Crystal record: Mo2AuC (P63/mmc)

Mo2AuC was modelled from Nb2AuC (P63/mmc; itself a constructed crystal) by replacing Nb by Mo.

How was it computed?
The DFT code relaxed the cell in r2SCAN, with the DFT code's soft PAW datasets, plane waves to 500 eV, Gaussian smearing of 0.1 eV. A copy was also relaxed with PBEsol.

Computing times, on virtual CPUs of a shared AMD EPYC server
Method | k-points | One run
r2SCAN | 14×14×3 | 35 s on 1 CPU
PBEsol | 14×14×3 | 22 s on 1 CPU
r2SCAN+SOC | 14×14×3 | 70 s on 1 CPU
HSE06 | 11×11×3 | 27 s on 6 CPUs
HISS | 11×11×3 | 31 s on 6 CPUs
PBEsol+DMFT (w2dynamics) | 16×16×4 | not given
One run is the wall time to compute the 8-atom cell from scratch, at fixed geometry with those k-points, plus any analysis of its bands, orbitals and charges, which differs between methods. DMFT's k-points and times are for primitive cells, which can have fewer atoms, and one run covers its bands and all the iterations of its loop.

The formation energy's elemental references include diamond-cubic C. The resistivity is only the part that phonons cause in a perfect, ordered crystal, by the Boltzmann equation with harmonic phonons and no thermal expansion. In tests, half of 74 compounds measured 1.1 to 2 times r2SCAN's value, or 1.2 to 2.1 times PBEsol's, in part from their defects. A quarter measured more, carbides often several times as much, and a few about a third less than was computed. Spin-orbit coupling is left out, and can matter with Au: in tests with Ta, W, Re, Ir and Pt, leaving it out put the resistivity 4 to 36% low. The mean over directions is the inverse of the mean conductivity, and is near a polycrystal's value.

Where are the atoms?
The crystal is hexagonal (P63/mmc). Its primitive cell in JSON:
{"lattice_angstrom": [[3.0982, 0.0, 0.0], [-1.5491, 2.6831, 0.0], [0.0, 0.0, 13.4409]], "species": ["C", "C", "Mo", "Mo", "Mo", "Mo", "Au", "Au"], "fractional": [[0.0, 0.0, 0.0], [0.0, 0.0, 0.5], [0.3333, 0.6667, 0.5814], [0.6667, 0.3333, 0.4186], [0.6667, 0.3333, 0.0814], [0.3333, 0.6667, 0.9186], [0.3333, 0.6667, 0.25], [0.6667, 0.3333, 0.75]]}

What does the calculation predict?
Method | Formation energy (eV/atom) | Volume per atom (Å³) | Resistivity from phonons at 300 K (mean over directions), in μΩ cm | Bulk modulus (GPa)
r2SCAN | 0.012 | 13.97 | n/a | n/a
PBEsol | −0.029 | 13.67 | 37.8 | 238

It has no band gap in r2SCAN, and the states at the Fermi level are mainly Mo d. It has none in HSE06 or HISS either. Dynamical mean-field theory (PBEsol+DMFT in w2dynamics; U = 3.2 eV and J = 0.53 eV on Mo d) describes the paramagnet at 600 K. Such results depend on U and J. The paramagnet is a Fermi liquid. It has a mass enhancement of 1.1 and no large unscreened d moment.

What is known of its stability?
At 0 K, PBEsol finds no imaginary vibration in a supercell of 400 atoms.